Relaxed structures: Im-3m Nb(110) on Pm-3m BaZrO3(100)

9 cells of Nb(110) on 4 of BaZrO3(100), with [1-1-1] along [010]; the film is strained by +4.0% and −2.0% in the plane and −1.3% along its normal. The learned potential PET-MAD placed the film on the substrate, for up to three pairs of terminations. DFT then relaxed up to 6 Å on each side of the interface, with the rest of the substrate held and the rest of the film rigid, and the same atoms of each slab alone.

The interface (Ba20Nb45O60Zr20), relaxed in r2SCAN+rVV10:
145
Lattice="8.3894 0 0 0 8.3894 0 0 0 44.8" pbc="T T F"
O 2.089 2.092 7.213
O 6.283 2.092 7.213
O 2.089 6.287 7.213
O 6.283 6.287 7.213
Ba 0.007 0.002 7.363
Ba 4.201 0.002 7.363
Ba 0.007 4.197 7.363
Ba 4.201 4.197 7.363
Zr 2.098 2.097 9.255
O 4.193 2.091 9.281
Zr 6.293 2.097 9.255
O 8.388 2.091 9.281
O 2.095 4.192 9.281
O 6.29 4.192 9.281
Zr 2.098 6.291 9.255
O 4.193 6.285 9.281
Zr 6.293 6.291 9.255
O 8.388 6.285 9.281
O 2.095 8.387 9.281
O 6.29 8.387 9.281
Ba 0 -0.001 11.428
Ba 4.195 -0.001 11.428
O 2.097 2.096 11.405
O 6.292 2.096 11.405
Ba 0 4.194 11.428
Ba 4.195 4.194 11.428
O 2.097 6.29 11.405
O 6.292 6.29 11.405
O 2.097 0 13.495
O 6.292 0 13.495
O 0 2.097 13.495
Zr 2.097 2.097 13.495
O 4.195 2.097 13.495
Zr 6.292 2.097 13.495
O 2.097 4.195 13.495
O 6.292 4.195 13.495
O 0 6.292 13.495
Zr 2.097 6.292 13.495
O 4.195 6.292 13.495
Zr 6.292 6.292 13.495
Ba 0 0 15.592
Ba 4.195 0 15.592
O 2.097 2.097 15.592
O 6.292 2.097 15.592
Ba 0 4.195 15.592
Ba 4.195 4.195 15.592
O 2.097 6.292 15.592
O 6.292 6.292 15.592
O 2.097 0 17.69
O 6.292 0 17.69
O 0 2.097 17.69
Zr 2.097 2.097 17.69
O 4.195 2.097 17.69
Zr 6.292 2.097 17.69
O 2.097 4.195 17.69
O 6.292 4.195 17.69
O 0 6.292 17.69
Zr 2.097 6.292 17.69
O 4.195 6.292 17.69
Zr 6.292 6.292 17.69
Ba 0 0 19.787
Ba 4.195 0 19.787
O 2.097 2.097 19.787
O 6.292 2.097 19.787
Ba 0 4.195 19.787
Ba 4.195 4.195 19.787
O 2.097 6.292 19.787
O 6.292 6.292 19.787
O 2.023 0.006 21.896
O 6.368 0.006 21.869
O 4.192 2.023 21.904
Zr 2.098 2.098 21.918
Zr 6.292 2.098 21.871
O 0.003 2.173 21.904
O 2.172 4.189 21.896
O 6.217 4.189 21.869
O 0.003 6.218 21.865
Zr 2.098 6.292 21.873
Zr 6.292 6.292 21.872
O 4.192 6.367 21.865
O 6.293 6.292 23.94
Ba 0.004 0.03 23.966
Ba 4.172 0.016 23.979
O 6.292 2.099 23.981
Ba 0.023 4.18 23.98
Ba 4.192 4.166 23.966
O 2.097 6.293 23.961
O 2.098 2.098 24.071
Zr 2.099 6.293 26.04
Zr 6.293 6.295 26.013
Zr 6.293 2.098 26.059
O 6.696 4.233 26.088
O 4.184 5.791 26.068
O 0.013 6.796 26.07
O 5.892 8.354 26.086
O 1.631 4.235 26.227
O 2.566 8.351 26.227
O 8.348 1.727 26.256
Zr 2.098 2.099 26.303
O 4.239 2.472 26.256
Nb 4.125 5.373 28.212
Nb 0.074 7.218 28.213
Nb 6.743 4.522 28.317
Nb 5.842 8.062 28.321
Nb 7.941 1.765 28.43
Nb 4.646 2.436 28.428
Nb 1.223 4.658 28.374
Nb 2.976 7.931 28.372
Nb 2.099 2.098 29.146
Nb 7.658 6.23 30.702
Nb 2.099 6.294 30.671
Nb 4.929 6.359 30.704
Nb 4.034 0.687 30.822
Nb 6.74 0.674 30.781
Nb 0.165 3.514 30.821
Nb 5.847 3.525 30.781
Nb 1.062 0.508 30.899
Nb 3.136 3.691 30.898
Nb 2.098 2.099 33.07
Nb 4.895 2.099 33.07
Nb 7.691 2.099 33.07
Nb 1.166 4.896 33.07
Nb 3.963 4.896 33.07
Nb 6.759 4.896 33.07
Nb 0.234 7.692 33.07
Nb 3.03 7.692 33.07
Nb 5.827 7.692 33.07
Nb 1.163 0.699 35.392
Nb 3.96 0.699 35.392
Nb 6.756 0.699 35.392
Nb 0.231 3.496 35.392
Nb 3.028 3.496 35.392
Nb 5.824 3.496 35.392
Nb 2.095 6.292 35.392
Nb 4.892 6.292 35.392
Nb 7.688 6.292 35.392
Nb 2.094 2.095 37.591
Nb 4.891 2.095 37.591
Nb 7.687 2.095 37.591
Nb 1.162 4.891 37.591
Nb 3.959 4.891 37.591
Nb 6.755 4.891 37.591
Nb 0.23 7.688 37.591
Nb 3.027 7.688 37.591
Nb 5.823 7.688 37.591

The strained slab of Im-3m Nb(110) alone (Nb45), relaxed in r2SCAN+rVV10:
45
Lattice="8.3894 0 0 0 8.3894 0 0 0 22.4" pbc="T T F"
Nb 2.106 2.105 6.652
Nb 4.902 2.105 6.652
Nb 7.697 2.105 6.653
Nb 1.174 4.902 6.652
Nb 3.969 4.902 6.651
Nb 6.765 4.902 6.652
Nb 0.242 7.697 6.652
Nb 3.037 7.697 6.653
Nb 5.835 7.697 6.652
Nb 1.175 0.709 8.884
Nb 3.972 0.708 8.885
Nb 6.768 0.708 8.885
Nb 0.243 3.505 8.885
Nb 3.04 3.505 8.885
Nb 5.836 3.505 8.885
Nb 2.107 6.301 8.885
Nb 4.904 6.302 8.885
Nb 7.7 6.301 8.885
Nb 2.108 2.108 11.2
Nb 4.905 2.108 11.2
Nb 7.701 2.108 11.2
Nb 1.176 4.904 11.2
Nb 3.973 4.904 11.2
Nb 6.769 4.904 11.2
Nb 0.244 7.701 11.2
Nb 3.041 7.701 11.2
Nb 5.837 7.701 11.2
Nb 1.173 0.708 13.522
Nb 3.97 0.708 13.522
Nb 6.766 0.708 13.522
Nb 0.241 3.504 13.522
Nb 3.038 3.504 13.522
Nb 5.834 3.504 13.522
Nb 2.106 6.301 13.522
Nb 4.902 6.301 13.522
Nb 7.699 6.301 13.522
Nb 2.104 2.103 15.721
Nb 4.901 2.103 15.721
Nb 7.697 2.103 15.721
Nb 1.172 4.9 15.721
Nb 3.969 4.9 15.721
Nb 6.765 4.9 15.721
Nb 0.24 7.696 15.721
Nb 3.037 7.696 15.721
Nb 5.833 7.696 15.721

The interface (Ba20Nb45O60Zr20), relaxed in r2SCAN+rVV10:
145
Lattice="8.3894 0 0 0 8.3894 0 0 0 44.8" pbc="T T F"
O 0.002 2.095 7.164
Zr 2.095 2.093 7.191
O 4.197 2.095 7.164
Zr 6.29 2.093 7.191
O 2.101 4.192 7.165
O 6.295 4.192 7.165
O 0.002 6.289 7.164
Zr 2.095 6.288 7.191
O 4.197 6.289 7.164
Zr 6.29 6.288 7.191
O 2.101 8.387 7.165
O 6.295 8.387 7.165
Ba 4.193 4.192 9.099
Ba 8.387 4.192 9.099
Ba 4.193 8.387 9.099
Ba 8.387 8.387 9.099
O 2.1 2.096 9.174
O 6.294 2.096 9.174
O 2.1 6.29 9.174
O 6.294 6.29 9.174
O 0.001 2.095 11.285
Zr 2.095 2.096 11.294
O 4.196 2.095 11.285
Zr 6.29 2.096 11.294
O 2.1 4.194 11.286
O 6.295 4.194 11.286
O 0.001 6.289 11.285
Zr 2.095 6.291 11.294
O 4.196 6.289 11.285
Zr 6.29 6.291 11.294
O 2.1 8.388 11.286
O 6.295 8.388 11.286
Ba 0 0 13.369
Ba 4.195 0 13.369
O 2.097 2.097 13.369
O 6.292 2.097 13.369
Ba 0 4.195 13.369
Ba 4.195 4.195 13.369
O 2.097 6.292 13.369
O 6.292 6.292 13.369
O 2.097 0 15.467
O 6.292 0 15.467
O 0 2.097 15.467
Zr 2.097 2.097 15.467
O 4.195 2.097 15.467
Zr 6.292 2.097 15.467
O 2.097 4.195 15.467
O 6.292 4.195 15.467
O 0 6.292 15.467
Zr 2.097 6.292 15.467
O 4.195 6.292 15.467
Zr 6.292 6.292 15.467
Ba 0 0 17.564
Ba 4.195 0 17.564
O 2.097 2.097 17.564
O 6.292 2.097 17.564
Ba 0 4.195 17.564
Ba 4.195 4.195 17.564
O 2.097 6.292 17.564
O 6.292 6.292 17.564
O 2.097 0 19.661
O 6.292 0 19.661
O 0 2.097 19.661
Zr 2.097 2.097 19.661
O 4.195 2.097 19.661
Zr 6.292 2.097 19.661
O 2.097 4.195 19.661
O 6.292 4.195 19.661
O 0 6.292 19.661
Zr 2.097 6.292 19.661
O 4.195 6.292 19.661
Zr 6.292 6.292 19.661
Ba 0.013 0.012 21.724
Ba 0.009 4.18 21.733
Ba 4.186 4.209 21.733
Ba 4.182 8.378 21.724
O 2.066 2.132 21.763
O 6.351 2.143 21.758
O 6.234 6.246 21.758
O 2.129 6.257 21.763
O 2.098 0 23.74
O 6.293 0 23.703
O 4.212 2.116 23.686
O 8.374 6.273 23.686
Zr 6.275 2.089 23.844
Zr 6.31 6.3 23.844
O 0.013 2.139 23.899
Zr 2.142 2.096 23.88
O 2.098 4.195 23.936
O 6.293 4.195 23.939
O 4.183 6.25 23.899
Zr 2.054 6.293 23.88
Ba 0.002 0.132 25.674
Ba 4.194 8.257 25.674
Ba 4.218 4.156 25.785
Ba 8.367 4.233 25.785
O 2.437 1.936 25.988
O 6.091 1.871 25.983
O 1.76 6.453 25.988
O 6.495 6.518 25.983
Nb 2.843 1.606 28.137
Nb 5.928 1.644 28.074
Nb 6.659 6.744 28.074
Nb 1.355 6.783 28.137
Nb 0.216 1.24 28.765
Nb 2.1 4.195 28.83
Nb 4.92 4.237 28.806
Nb 7.669 4.151 28.807
Nb 3.983 7.148 28.765
Nb 4.901 0.061 30.774
Nb 3.989 2.76 30.838
Nb 0.21 5.628 30.838
Nb 7.687 8.326 30.774
Nb 2.099 8.389 30.759
Nb 1.168 2.746 30.905
Nb 6.764 2.749 30.855
Nb 3.03 5.641 30.904
Nb 5.824 5.638 30.856
Nb 0.233 1.396 33.146
Nb 3.03 1.396 33.146
Nb 5.826 1.396 33.146
Nb 2.097 4.192 33.146
Nb 4.894 4.192 33.146
Nb 7.69 4.192 33.146
Nb 1.165 6.989 33.146
Nb 3.962 6.989 33.146
Nb 6.758 6.989 33.146
Nb 1.163 2.792 35.468
Nb 3.959 2.792 35.468
Nb 6.755 2.792 35.468
Nb 0.23 5.588 35.468
Nb 3.027 5.588 35.468
Nb 5.823 5.588 35.468
Nb 2.095 8.385 35.468
Nb 4.891 8.385 35.468
Nb 7.688 8.385 35.468
Nb 0.229 1.391 37.667
Nb 3.026 1.391 37.667
Nb 5.822 1.391 37.667
Nb 2.094 4.188 37.667
Nb 4.89 4.188 37.667
Nb 7.687 4.188 37.667
Nb 1.161 6.984 37.667
Nb 3.958 6.984 37.667
Nb 6.754 6.984 37.667
